Relaxed structures from a DFT study of interstitial H in amorphous In-Ga-Zn oxide (In:Ga:Zn = 4:1:1)

They can include metastable forms and reference structures, such as a clean host or a free molecule. Learned potentials proposed many of the starting structures, and made any amorphous part.

A periodic cell (Ga12HIn48O102Zn12, charge -1), relaxed in r2SCAN:
175
Lattice="13.1745 0 0 0 13.1745 0 0 0 13.1745" pbc="T T T"
O 7.009 9.432 0.099
In 7.748 0.342 0.161
In 10.271 3.729 0.233
Zn 3.623 8.684 0.344
In 5.66 11.05 0.314
Ga 2.887 0.183 0.436
O 1.183 12.725 0.418
Ga 10.941 7.15 0.493
O 7.795 6.586 0.576
O 12.744 7.215 0.724
O 1.378 3.433 0.77
Ga 10.705 10.693 0.84
O 4.854 7.13 0.909
Ga 6.561 7.9 0.939
O 6.241 1.78 1.102
O 12.613 10.374 1.127
In 0.568 5.417 1.247
O 8.976 1.629 1.343
Zn 12.978 2.519 1.342
O 2.093 9.721 1.264
O 4.057 12.227 1.348
O 3.477 1.645 1.385
O 11.207 12.446 1.393
O 3.848 4.66 1.568
O 6.996 12.255 1.714
O 11.995 4.281 1.762
O 4.791 9.761 1.851
O 9.247 4.301 1.966
In 0.396 8.661 2.12
In 0.017 12.354 2.107
Zn 5.383 0.333 2.179
In 7.573 3.01 2.189
Ga 2.864 3.173 2.177
O 10.172 7.228 2.163
O 9.63 10.19 2.297
O 1.545 6.792 2.413
Ga 3.22 10.841 2.368
In 10.455 0.814 2.504
In 8.404 6.238 2.606
O 12.647 1.181 2.701
In 5.057 5.96 2.721
O 6.735 7.689 2.804
Zn 8.287 11.475 2.971
O 1.795 12.015 3.133
O 6.874 4.851 3.158
Ga 10.259 8.742 3.254
O 1.429 3.316 3.429
In 10.796 4.264 3.523
O 12.035 8.859 3.547
O 4.014 3.03 3.841
In 5.524 9.249 3.755
O 4.058 7.699 3.873
O 10.29 2.279 4
Ga 2.242 7.228 4.019
O 9.531 12.754 4.033
O 4.922 0.336 4.058
O 7.159 2.291 4.124
O 1.385 8.844 4.211
O 3.919 10.847 4.201
H 4.621 5.255 4.296
O 6.987 10.752 4.321
O 9.408 5.532 4.48
Ga 5.373 2.091 4.598
In 13.111 2.099 4.559
O 9.203 8.34 4.673
In 2.793 12.887 4.758
O 12.344 4.011 4.911
In 2.559 3.926 5.073
In 8.83 1.39 5.23
O 2.475 5.972 5.293
Zn 12.694 8.649 5.346
Zn 2.472 9.967 5.314
In 7.696 4.704 5.375
O 12.537 0.3 5.533
In 5.831 12.101 5.515
In 10.883 12.138 5.626
O 1.784 1.393 5.674
In 4.649 6.657 5.666
O 6.104 8.383 5.714
In 7.982 9.53 5.863
Zn 9.795 7.021 6.089
O 11.82 10.352 6.209
O 1.654 11.646 6.228
O 7.231 0.34 6.253
O 5.919 5.155 6.267
Zn 12.246 5.238 6.328
O 5.194 2.384 6.403
O 11.755 7.167 6.365
O 8.39 3.065 6.538
O 4.16 12.973 6.484
O 9.259 11.062 6.552
O 9.913 0.461 6.854
O 1.007 8.649 6.911
O 3.705 9.843 6.878
Ga 0.534 0.51 7.062
O 2.712 3.709 7.092
O 8.544 5.832 7.155
O 6.601 10.832 7.229
In 3.453 1.812 7.421
O 3.774 7.229 7.422
O 9.086 8.517 7.462
In 0.265 10.56 7.533
In 6.818 2.098 7.62
O 0.614 5.502 7.565
In 5.504 9.027 7.684
O 12.796 2.009 7.845
In 3.194 11.729 7.804
In 8.171 12.385 7.824
O 11.343 4.716 8.022
Ga 2.626 8.617 8.025
Zn 6.289 5.443 8.104
In 12.951 7.34 8.232
In 10.336 10.056 8.158
O 12.692 12.44 8.207
O 2.042 0.441 8.283
In 9.36 4.253 8.25
In 2.668 5.495 8.261
In 11.043 1.002 8.483
O 6.494 7.361 8.615
In 13.119 3.858 8.802
O 12.189 9.339 8.836
O 1.993 10.271 8.861
O 6.985 3.708 9.032
O 7.145 0.616 9.097
O 9.645 2.41 9.188
O 4.57 5.36 9.231
O 1.806 7.352 9.194
In 8.551 7.448 9.154
O 9.776 11.92 9.165
O 4.216 1.868 9.419
O 4.403 8.992 9.501
O 4.128 12.162 9.663
O 1.723 4.34 9.82
O 9.282 5.652 9.995
O 9.758 9.087 10.147
Zn 13.052 12.222 10.123
In 5.146 3.676 10.333
In 2.516 0.63 10.363
O 12.42 6.965 10.37
In 5.251 7.214 10.396
In 5.557 0.27 10.538
O 11.705 0.576 10.473
In 3.244 10.44 10.578
In 8.191 2.287 10.654
Zn 11.154 5.492 10.734
O 12.178 3.769 10.754
In 11.832 9.006 10.961
O 1.604 11.938 10.979
O 7.523 7.68 11.077
In 1.401 7.165 11.216
In 10.209 12.316 11.196
O 0.988 1.79 11.275
Ga 12.31 2.039 11.412
O 6.202 2.126 11.398
O 12.02 11.123 11.411
O 5.873 5.458 11.59
O 0.758 9.079 11.614
O 8.989 0.705 11.724
In 1.718 3.67 11.783
O 3.548 7.375 11.754
In 8.029 5.696 11.875
O 3.773 0.64 12.046
O 3.816 3.628 12.021
In 8.654 9.255 11.999
O 6.449 12.374 12.083
O 8.582 3.698 12.168
O 4.01 10.239 12.409
O 1.658 5.642 12.573
O 10.429 5.742 12.6
In 0.806 10.833 12.687
O 9.385 11.16 12.727
In 4.016 5.59 12.843
O 10.598 8.789 12.84
Zn 4.812 2.213 12.999
O 11.648 2.183 13.105

A periodic cell (Ga12HIn48O102Zn12, charge -1), relaxed in HSE06:
175
Lattice="13.1745 0 0 0 13.1745 0 0 0 13.1745" pbc="T T T"
O 7.031 9.416 0.109
In 7.741 0.327 0.167
In 10.277 3.764 0.213
In 5.673 11.03 0.312
Ga 2.903 0.176 0.429
Zn 3.627 8.689 0.362
O 1.202 12.709 0.414
Ga 10.94 7.164 0.494
O 7.745 6.524 0.571
O 1.376 3.464 0.78
O 12.731 7.223 0.757
O 4.855 7.127 0.915
Ga 6.566 7.885 0.941
Ga 10.72 10.722 0.864
O 6.248 1.764 1.101
O 12.622 10.392 1.125
In 0.565 5.437 1.237
Zn 12.963 2.554 1.345
O 2.1 9.717 1.285
O 4.064 12.22 1.341
O 8.967 1.566 1.363
O 3.465 1.654 1.358
O 11.235 12.459 1.437
O 3.868 4.662 1.56
O 7.004 12.23 1.709
O 11.993 4.313 1.773
O 9.247 4.258 1.946
O 4.81 9.766 1.855
O 10.101 7.26 2.125
In 0.397 8.67 2.119
In 0.043 12.387 2.102
Zn 5.407 0.301 2.189
In 7.595 2.956 2.214
Ga 2.876 3.178 2.166
O 9.648 10.208 2.309
O 1.556 6.801 2.393
Ga 3.222 10.842 2.368
In 10.455 0.808 2.538
In 8.399 6.183 2.571
O 12.649 1.209 2.71
In 5.086 5.942 2.72
O 6.736 7.659 2.803
Zn 8.29 11.477 2.994
O 1.8 12.04 3.133
O 6.891 4.808 3.173
Ga 10.245 8.738 3.249
O 1.478 3.309 3.455
In 10.794 4.238 3.523
O 12.025 8.809 3.523
O 4.053 3.022 3.825
In 5.531 9.243 3.753
O 4.071 7.7 3.877
O 10.217 2.286 3.985
Ga 2.255 7.228 3.993
O 4.914 0.302 4.067
O 7.147 2.189 4.098
O 9.549 12.751 4.067
O 1.374 8.822 4.224
O 3.896 10.816 4.191
H 4.626 5.262 4.29
O 6.976 10.752 4.341
O 9.414 5.53 4.439
In 0.004 2.1 4.559
Ga 5.376 2.055 4.601
O 9.224 8.379 4.703
In 2.801 12.854 4.774
O 12.335 3.973 4.902
In 2.643 3.952 5.051
In 8.82 1.383 5.246
O 2.49 5.978 5.27
Zn 12.683 8.659 5.333
Zn 2.471 9.944 5.33
In 7.717 4.749 5.387
O 12.531 0.334 5.548
In 5.844 12.103 5.542
O 1.799 1.358 5.686
In 4.646 6.687 5.669
O 6.102 8.404 5.724
In 10.895 12.153 5.659
In 7.986 9.546 5.881
Zn 9.81 7.052 6.099
O 5.929 5.197 6.246
O 11.844 10.373 6.186
O 1.661 11.628 6.237
O 7.243 0.328 6.276
Zn 12.259 5.225 6.313
O 5.193 2.348 6.407
O 11.772 7.163 6.371
O 8.357 3.074 6.517
O 4.164 12.941 6.489
O 9.273 11.066 6.581
O 9.917 0.469 6.88
O 1.016 8.661 6.937
O 3.71 9.838 6.902
Ga 0.534 0.511 7.07
O 2.736 3.714 7.064
O 8.571 5.834 7.123
O 6.615 10.824 7.243
In 3.444 1.813 7.42
O 3.757 7.215 7.425
O 9.069 8.527 7.489
In 0.264 10.559 7.533
In 6.819 2.101 7.622
O 0.603 5.506 7.579
In 5.509 9.035 7.692
In 3.185 11.725 7.811
In 8.175 12.387 7.844
O 12.818 2.006 7.88
O 11.335 4.647 7.969
Ga 2.635 8.619 8.049
Zn 6.249 5.442 8.098
In 9.352 4.271 8.241
In 12.963 7.355 8.222
In 10.317 10.057 8.185
O 12.701 12.437 8.199
O 2.05 0.44 8.287
In 2.65 5.483 8.258
In 11.042 1.076 8.475
O 6.485 7.361 8.633
In 13.107 3.87 8.803
O 12.173 9.351 8.825
O 2.002 10.274 8.88
O 6.946 3.714 9.013
O 7.122 0.616 9.091
O 9.588 2.421 9.163
O 4.542 5.352 9.231
O 1.806 7.344 9.204
In 8.535 7.47 9.179
O 9.729 11.884 9.195
O 4.191 1.874 9.42
O 4.397 8.987 9.5
O 4.139 12.165 9.657
O 1.716 4.31 9.807
O 9.274 5.668 9.97
Zn 13.044 12.239 10.11
O 9.758 9.09 10.158
In 5.128 3.671 10.321
O 12.411 6.982 10.34
In 2.509 0.644 10.362
In 5.208 7.197 10.375
In 5.554 0.273 10.54
O 11.68 0.602 10.457
In 3.271 10.466 10.579
In 8.184 2.283 10.663
O 12.14 3.77 10.718
Zn 11.145 5.515 10.73
In 11.825 9.013 10.95
O 1.604 11.95 10.975
O 7.55 7.683 11.095
In 1.397 7.183 11.214
In 10.202 12.324 11.188
O 0.985 1.811 11.28
O 6.194 2.135 11.377
Ga 12.308 2.059 11.4
O 12.017 11.138 11.393
O 5.861 5.472 11.563
O 0.722 9.072 11.64
O 8.96 0.691 11.718
In 1.732 3.681 11.782
O 3.538 7.353 11.755
In 8.003 5.695 11.855
O 3.766 0.641 12.032
O 3.82 3.646 12.02
In 8.676 9.256 12.014
O 8.607 3.718 12.128
O 6.428 12.381 12.095
O 4.037 10.215 12.395
O 1.62 5.645 12.547
O 10.442 5.755 12.599
In 0.769 10.849 12.663
O 9.421 11.16 12.728
In 4.028 5.595 12.847
O 10.61 8.785 12.82
Zn 4.815 2.209 12.999
O 11.648 2.232 13.088

A periodic cell (Ga12HIn48O102Zn12, charge -1), relaxed in r2SCAN:
175
Lattice="13.1745 0 0 0 13.1745 0 0 0 13.1745" pbc="T T T"
O 6.915 9.375 0.024
In 7.729 0.237 0.203
In 10.325 3.828 0.242
In 5.568 10.961 0.304
O 1.138 12.842 0.403
Ga 2.875 0.186 0.459
O 8.033 6.696 0.512
Ga 11.003 7.174 0.548
Zn 3.423 8.605 0.568
O 1.282 3.376 0.746
O 12.801 7.293 0.846
Ga 6.632 7.83 0.946
Ga 10.686 10.711 0.853
O 5.118 6.797 1.009
O 6.239 1.795 1.121
O 12.564 10.408 1.126
Zn 12.869 2.522 1.335
In 0.702 5.541 1.338
O 1.981 10.084 1.264
O 8.923 1.53 1.399
O 3.52 1.638 1.406
O 4.071 12.235 1.352
O 11.188 12.477 1.37
O 3.513 4.695 1.574
O 11.974 4.295 1.735
O 2.247 7.369 1.655
O 6.944 12.19 1.755
O 4.665 9.691 1.891
Ga 2.674 3.108 2.022
O 9.23 4.314 1.973
In 0.484 8.793 2.112
In 0.011 12.38 2.093
Zn 5.373 0.345 2.2
In 7.621 2.986 2.179
O 10.306 7.215 2.257
O 9.692 10.199 2.356
Ga 3.204 10.925 2.434
In 10.446 0.805 2.536
In 8.466 6.308 2.611
O 12.607 1.187 2.719
O 7.121 7.989 2.733
In 4.978 5.492 2.77
Zn 8.297 11.45 2.981
H 0.924 5.776 3.113
O 6.903 4.927 3.171
O 1.788 12.129 3.165
Ga 10.365 8.762 3.303
O 1.599 2.95 3.518
In 10.836 4.276 3.514
Ga 2.526 7.166 3.482
O 12.163 8.927 3.617
O 4.457 7.383 3.679
In 5.655 9.198 3.668
O 4.353 3.517 3.837
O 10.289 2.298 4.022
O 1.708 8.728 4.011
O 4.883 0.501 4.075
O 9.53 12.75 4.064
O 7.213 2.422 4.175
O 3.957 10.913 4.239
O 6.994 10.771 4.338
O 9.428 5.52 4.495
In 13.097 2.036 4.596
Ga 5.411 2.226 4.616
O 9.32 8.38 4.739
O 2.808 5.9 4.801
In 2.751 12.881 4.832
O 12.426 3.991 4.877
In 2.609 3.891 5.034
In 8.842 1.393 5.255
Zn 2.489 9.883 5.317
In 7.716 4.652 5.352
Zn 12.647 8.596 5.424
In 5.791 12.125 5.471
O 12.541 0.252 5.571
In 4.657 6.762 5.681
O 6.089 8.438 5.714
In 10.87 12.117 5.651
O 1.766 1.359 5.792
In 7.998 9.537 5.852
O 5.873 5.183 6.1
Zn 9.766 6.994 6.118
O 7.216 0.343 6.235
O 1.675 11.549 6.229
Zn 12.231 5.198 6.311
O 11.782 10.33 6.258
O 5.171 2.393 6.432
O 11.723 7.121 6.409
O 4.153 12.957 6.518
O 8.384 3.049 6.58
O 9.244 11.057 6.58
O 9.9 0.451 6.871
O 0.978 8.637 6.855
O 3.707 9.78 6.895
O 2.716 3.719 7.044
Ga 0.503 0.508 7.131
O 8.479 5.807 7.163
O 6.587 10.863 7.237
In 3.418 1.801 7.439
O 3.607 7.133 7.355
O 0.6 5.483 7.546
O 9.05 8.513 7.481
In 0.256 10.542 7.544
In 6.798 2.068 7.642
In 5.536 9.094 7.721
In 3.194 11.686 7.828
In 8.142 12.375 7.825
O 12.744 1.98 7.884
O 11.305 4.666 7.98
Zn 6.245 5.416 7.997
Ga 2.618 8.583 8.043
In 10.319 10.04 8.187
O 12.678 12.414 8.233
O 2.031 0.394 8.321
In 9.319 4.235 8.277
In 2.636 5.448 8.294
In 12.938 7.319 8.251
In 10.99 0.969 8.527
O 6.439 7.345 8.555
In 13.074 3.84 8.797
O 12.18 9.32 8.851
O 1.974 10.233 8.868
O 6.949 3.72 8.996
O 7.112 0.581 9.103
In 8.505 7.426 9.146
O 9.603 2.393 9.23
O 4.568 5.336 9.191
O 1.771 7.334 9.214
O 9.758 11.919 9.178
O 4.197 1.844 9.429
O 4.343 8.933 9.476
O 4.116 12.09 9.704
O 1.72 4.232 9.777
O 9.28 5.649 10.005
Zn 13.025 12.209 10.145
O 9.737 9.065 10.174
In 5.135 3.669 10.327
In 2.492 0.609 10.388
O 12.416 6.965 10.375
In 5.243 7.175 10.385
In 5.538 0.237 10.546
O 11.667 0.554 10.501
In 3.197 10.37 10.622
In 8.191 2.274 10.726
O 12.15 3.757 10.742
Zn 11.161 5.502 10.747
O 7.467 7.657 11.029
In 11.823 8.999 10.982
O 1.586 11.919 10.991
In 10.175 12.281 11.22
O 0.953 1.777 11.263
In 1.398 7.185 11.257
Ga 12.279 2.03 11.418
O 6.187 2.114 11.388
O 11.99 11.115 11.424
O 5.884 5.407 11.565
O 0.759 9.099 11.64
O 8.924 0.644 11.746
In 1.685 3.654 11.773
O 3.555 7.293 11.751
In 8.009 5.688 11.863
O 3.8 3.628 12.047
In 8.636 9.188 12.036
O 3.753 0.638 12.061
O 6.369 12.341 12.125
O 8.607 3.713 12.203
O 1.548 5.594 12.542
O 3.93 10.057 12.459
O 10.537 5.783 12.613
In 0.792 10.883 12.713
O 9.335 11.133 12.759
In 4.012 5.591 12.863
O 10.603 8.784 12.862
Zn 4.831 2.188 12.98
O 11.572 2.176 13.088

A periodic cell (Ga12HIn48O102Zn12, charge -1), relaxed in HSE06:
175
Lattice="13.1745 0 0 0 13.1745 0 0 0 13.1745" pbc="T T T"
O 6.937 9.371 0.032
In 7.716 0.218 0.209
In 10.338 3.862 0.23
In 5.574 10.945 0.313
Ga 2.888 0.182 0.449
O 1.156 12.825 0.397
O 8.03 6.65 0.493
Ga 11.013 7.192 0.556
Zn 3.415 8.629 0.597
O 1.278 3.383 0.736
O 12.796 7.311 0.909
Ga 6.659 7.812 0.928
Ga 10.701 10.732 0.868
O 5.14 6.788 0.998
O 6.248 1.788 1.118
O 12.575 10.424 1.127
Zn 12.851 2.546 1.331
In 0.689 5.555 1.327
O 1.985 10.089 1.273
O 4.072 12.23 1.348
O 8.908 1.456 1.431
O 3.514 1.645 1.384
O 11.208 12.483 1.413
O 3.575 4.663 1.55
O 11.957 4.305 1.743
O 2.256 7.368 1.659
O 6.941 12.169 1.751
O 4.672 9.7 1.922
Ga 2.664 3.115 1.992
O 9.228 4.27 1.953
In 0.486 8.815 2.134
In 0.027 12.411 2.082
Zn 5.378 0.335 2.204
In 7.646 2.935 2.201
O 10.268 7.236 2.24
O 9.703 10.21 2.36
Ga 3.2 10.939 2.448
In 10.444 0.791 2.573
In 8.474 6.259 2.578
O 12.605 1.211 2.729
O 7.145 7.957 2.714
In 5.017 5.473 2.75
Zn 8.297 11.45 2.997
H 0.973 5.656 3.079
O 6.924 4.899 3.161
O 1.775 12.15 3.17
Ga 10.352 8.761 3.303
O 1.66 2.934 3.532
In 10.829 4.239 3.516
Ga 2.572 7.195 3.47
O 12.153 8.911 3.622
O 4.497 7.347 3.674
In 5.7 9.161 3.654
O 4.396 3.557 3.872
O 10.218 2.296 4.011
O 1.743 8.748 3.987
O 4.89 0.507 4.082
O 9.54 12.745 4.099
O 7.208 2.393 4.179
O 3.928 10.953 4.249
O 6.981 10.762 4.348
O 9.429 5.503 4.464
In 13.159 2.029 4.595
Ga 5.415 2.227 4.631
O 2.787 5.946 4.808
O 9.327 8.412 4.763
In 2.755 12.865 4.844
O 12.415 3.952 4.87
In 2.65 3.938 5.011
In 8.829 1.384 5.278
Zn 2.485 9.896 5.326
In 7.728 4.66 5.353
Zn 12.589 8.617 5.449
In 5.788 12.127 5.476
O 12.524 0.284 5.59
In 4.654 6.768 5.684
O 6.079 8.446 5.711
In 10.871 12.135 5.689
O 1.767 1.33 5.801
In 7.996 9.553 5.872
O 5.888 5.208 6.083
Zn 9.758 7.008 6.123
O 7.219 0.326 6.247
O 1.668 11.551 6.249
Zn 12.232 5.182 6.304
O 11.786 10.356 6.272
O 5.171 2.369 6.449
O 11.717 7.112 6.426
O 4.151 12.939 6.519
O 8.361 3.048 6.576
O 9.248 11.062 6.602
O 9.897 0.457 6.906
O 0.968 8.651 6.866
O 3.704 9.783 6.91
O 2.721 3.728 7.014
Ga 0.502 0.502 7.141
O 8.49 5.798 7.136
O 6.594 10.846 7.237
In 3.408 1.81 7.437
O 3.597 7.132 7.351
O 9.034 8.522 7.503
O 0.583 5.487 7.558
In 0.254 10.545 7.56
In 6.8 2.065 7.651
In 5.53 9.094 7.719
In 3.185 11.691 7.833
In 8.135 12.368 7.84
O 12.767 1.977 7.918
O 11.29 4.591 7.936
Zn 6.231 5.412 7.988
Ga 2.615 8.587 8.044
In 12.943 7.332 8.244
In 10.305 10.041 8.206
O 12.69 12.412 8.239
O 2.041 0.399 8.326
In 9.306 4.246 8.272
In 2.622 5.445 8.285
In 10.991 1.045 8.523
O 6.436 7.347 8.557
In 13.066 3.851 8.796
O 12.166 9.329 8.848
O 1.986 10.234 8.882
O 6.919 3.725 8.977
O 7.083 0.566 9.092
O 9.549 2.401 9.219
O 4.548 5.33 9.179
O 1.768 7.335 9.208
In 8.492 7.45 9.166
O 9.705 11.872 9.204
O 4.173 1.853 9.428
O 4.356 8.936 9.479
O 4.127 12.093 9.697
O 1.705 4.24 9.77
O 9.272 5.668 9.985
O 9.737 9.056 10.186
Zn 13.019 12.22 10.151
In 5.123 3.665 10.306
O 12.408 6.979 10.344
In 2.484 0.618 10.387
In 5.22 7.16 10.358
In 5.536 0.24 10.549
O 11.641 0.575 10.487
In 3.235 10.391 10.618
O 12.115 3.753 10.704
Zn 11.158 5.52 10.745
In 8.194 2.271 10.751
O 7.471 7.665 11.038
In 11.82 9.005 10.976
O 1.594 11.918 10.995
In 1.398 7.187 11.243
In 10.167 12.283 11.208
O 0.952 1.801 11.256
Ga 12.277 2.045 11.404
O 6.184 2.122 11.366
O 11.986 11.123 11.416
O 5.882 5.409 11.532
O 8.896 0.624 11.746
O 3.545 7.244 11.719
O 0.726 9.077 11.668
In 1.697 3.671 11.764
In 7.987 5.686 11.833
O 3.748 0.642 12.046
O 3.802 3.644 12.031
In 8.652 9.193 12.04
O 6.342 12.345 12.139
O 8.639 3.736 12.169
O 1.485 5.599 12.526
O 3.949 10.035 12.452
O 10.585 5.795 12.619
In 0.789 10.874 12.708
O 10.61 8.779 12.848
O 9.366 11.131 12.756
In 4.043 5.59 12.856
Zn 4.833 2.191 12.975
O 11.569 2.212 13.068

A periodic cell (Ga12HIn48O102Zn12, charge -1), relaxed in r2SCAN:
175
Lattice="13.1745 0 0 0 13.1745 0 0 0 13.1745" pbc="T T T"
O 6.913 9.439 0.022
In 7.72 0.272 0.16
In 9.996 3.413 0.209
Zn 3.675 8.675 0.297
In 5.599 11.052 0.347
O 8.141 6.873 0.388
O 1.186 12.726 0.434
Ga 2.898 0.178 0.512
Ga 11.021 7.032 0.569
O 1.353 3.421 0.714
O 12.854 7.159 0.741
O 4.917 7.098 0.845
Ga 6.621 7.866 0.883
Ga 10.725 10.692 0.887
O 6.236 1.653 1.047
O 2.059 9.69 1.125
O 12.605 10.357 1.131
H 11.724 4.776 1.236
O 9.005 1.659 1.306
Zn 13.05 2.46 1.286
In 0.959 5.471 1.252
O 3.472 1.694 1.44
O 4.02 12.188 1.44
O 11.199 12.447 1.432
O 3.284 4.959 1.552
O 7.007 12.208 1.733
O 6.701 4.874 1.784
O 4.703 9.705 1.935
O 12.264 4.408 1.972
In 7.499 2.997 2.095
O 9.387 4.23 2.11
In 0.418 8.655 2.101
In 0.026 12.316 2.111
Zn 5.346 0.313 2.22
Ga 2.927 3.222 2.295
O 10.278 7.08 2.289
O 9.721 10.128 2.36
In 10.478 0.835 2.531
In 8.344 6.156 2.522
Ga 3.14 10.689 2.516
In 4.982 5.559 2.612
O 12.692 1.173 2.657
O 7.024 7.86 2.688
O 1.295 6.798 2.762
Zn 8.338 11.437 2.966
O 1.767 11.956 3.188
Ga 10.348 8.654 3.298
O 4.496 3.595 3.473
O 1.605 3.227 3.586
In 10.921 4.271 3.636
O 12.162 8.864 3.642
O 4.465 7.277 3.719
O 2.179 9.153 3.736
In 5.689 9.172 3.686
Ga 2.571 7.361 3.875
O 9.506 12.81 4.022
O 4.857 0.629 4.058
O 10.512 2.259 4.09
O 7.225 2.468 4.086
O 7.036 10.767 4.306
O 4.074 11.083 4.31
Ga 5.394 2.385 4.538
In 13.157 1.951 4.552
In 2.837 12.923 4.749
O 9.313 8.372 4.766
O 12.674 3.961 5.036
In 8.856 1.506 5.236
O 10.201 5.366 5.189
O 2.719 6.098 5.179
In 1.593 4.409 5.376
In 8.006 4.936 5.362
Zn 2.45 10.067 5.386
In 5.787 12.165 5.423
O 12.533 0.205 5.531
Zn 12.529 8.691 5.495
In 10.833 12.164 5.63
O 1.75 1.32 5.72
O 6.097 8.444 5.696
In 4.773 6.668 5.756
In 8 9.592 5.859
O 6.043 5.16 6.137
O 7.223 0.414 6.187
Zn 9.805 7.15 6.246
O 11.762 10.387 6.299
O 1.632 11.71 6.292
O 5.157 2.506 6.351
Zn 11.855 5.221 6.351
O 4.179 13.047 6.514
O 8.439 3.164 6.568
O 11.745 7.264 6.557
O 1.107 8.808 6.59
O 9.253 11.108 6.574
O 9.895 0.515 6.86
O 3.736 9.884 6.896
O 2.652 3.755 7.026
Ga 0.548 0.431 7.071
O 6.601 10.915 7.192
In 3.405 1.863 7.333
O 0.623 5.417 7.314
O 8.554 5.903 7.379
O 3.753 7.248 7.435
In 6.794 2.17 7.531
O 9.033 8.6 7.512
In 0.254 10.548 7.575
In 5.538 9.133 7.702
O 12.767 1.971 7.82
In 3.208 11.773 7.809
In 8.147 12.446 7.781
Ga 2.568 8.628 7.888
Zn 6.353 5.435 8.031
O 11.375 4.864 8.213
In 2.7 5.493 8.248
In 10.34 10.087 8.211
O 2.039 0.459 8.31
In 12.842 7.165 8.319
O 12.68 12.423 8.259
In 9.379 4.267 8.385
In 11.042 0.938 8.524
O 6.475 7.382 8.519
In 13.148 3.811 8.738
O 12.205 9.267 8.836
O 1.996 10.228 8.83
O 7.015 3.711 9.026
O 7.138 0.681 9.061
O 1.694 7.356 9.051
O 4.612 5.338 9.155
In 8.54 7.437 9.169
O 9.765 11.971 9.172
O 9.72 2.421 9.27
O 4.183 1.893 9.372
O 4.495 9.058 9.524
O 4.116 12.16 9.678
O 1.692 4.422 9.788
O 9.336 5.686 10.171
O 9.755 9.074 10.188
Zn 13.051 12.2 10.178
In 5.13 3.657 10.291
In 5.286 7.253 10.327
In 2.528 0.611 10.374
O 12.428 6.901 10.437
In 5.55 0.25 10.517
O 11.7 0.541 10.531
In 8.138 2.201 10.588
In 3.243 10.407 10.561
O 12.263 3.713 10.725
Zn 11.216 5.393 10.913
O 7.434 7.68 11.004
In 11.827 8.973 10.988
O 1.616 11.906 10.982
In 1.412 7.186 11.135
In 10.194 12.259 11.229
O 1.006 1.772 11.274
Ga 12.329 2.014 11.425
O 6.163 2.1 11.361
O 12.003 11.088 11.43
O 5.835 5.46 11.532
O 0.765 9.081 11.556
In 1.71 3.667 11.742
O 3.552 7.413 11.654
O 8.993 0.691 11.76
In 7.918 5.685 11.858
O 3.825 3.636 12.032
O 3.754 0.63 12.092
O 8.429 3.673 12.117
In 8.661 9.108 12.087
O 6.419 12.347 12.073
O 3.972 10.271 12.418
O 1.727 5.659 12.466
In 0.886 10.79 12.71
In 4.023 5.631 12.754
O 10.63 8.607 12.834
O 9.415 11.061 12.764
O 10.79 5.393 12.891
Zn 4.807 2.171 12.972
O 11.654 2.193 13.132
